Relaxed structures from a DFT study of a free-standing 1.11 nm thick (111) film of Ir (Fm-3m); 5 atomic layers, with 7.8 F atoms/nm² adsorbed in an ordered layer on the top face

They can include metastable forms, forms that only their symmetry keeps from distorting, and reference structures, such as a clean host or a free molecule. Many lattices were held, and may come from another functional.

A film (1 F and 10 Ir atoms), relaxed in PBEsol:
11
Lattice="4.0861 2.3591 0 -1.362 2.3591 0 0 0 23.9" pbc="T T F"
Ir 2.727 3.143 7.549
Ir 1.357 0.788 7.551
Ir 0.002 0.003 9.709
Ir 1.362 2.357 9.709
Ir -0.006 1.578 11.916
Ir 1.367 3.929 11.904
Ir 2.717 3.13 14.084
Ir -0.006 3.095 14.17
Ir 1.378 2.323 16.265
Ir 4.055 2.394 16.274
F 2.694 2.255 17.967

A film (1 F and 10 Ir atoms), relaxed in PBEsol:
11
Lattice="4.0861 2.3591 0 -1.362 2.3591 0 0 0 23.9" pbc="T T F"
Ir -0.037 3.073 7.546
Ir 2.686 3.072 7.544
Ir 1.325 2.287 9.707
Ir 2.683 4.644 9.705
Ir -0.044 1.498 11.895
Ir 1.318 3.857 11.921
Ir -0.038 3.076 14.134
Ir 2.678 3.071 14.112
Ir 2.69 4.652 16.242
Ir 1.324 2.291 16.303
F 1.36 2.318 18.224

A film (1 F and 10 Ir atoms), relaxed in r2SCAN:
11
Lattice="4.0861 2.3591 0 -1.362 2.3591 0 0 0 23.9" pbc="T T F"
Ir 1.36 0.785 7.529
Ir 2.724 3.145 7.534
Ir 0.001 0 9.71
Ir 1.359 2.357 9.706
Ir -0.004 1.57 11.939
Ir 2.72 1.57 11.911
Ir 1.361 0.786 14.144
Ir 2.728 3.148 14.169
Ir 0.004 0.002 16.349
Ir 1.37 2.364 16.29
F 0.05 0.029 18.277

A film (1 F and 10 Ir atoms), relaxed in r2SCAN:
11
Lattice="4.0861 2.3591 0 -1.362 2.3591 0 0 0 23.9" pbc="T T F"
Ir 0.045 3.135 7.498
Ir 2.767 3.123 7.502
Ir -1.316 2.342 9.675
Ir 1.415 2.341 9.674
Ir 0.054 1.56 11.884
Ir 1.419 3.903 11.902
Ir 0.035 3.132 14.077
Ir 2.731 3.149 14.179
Ir 1.433 2.292 16.29
Ir -1.331 2.375 16.282
F 0.634 1.18 17.991
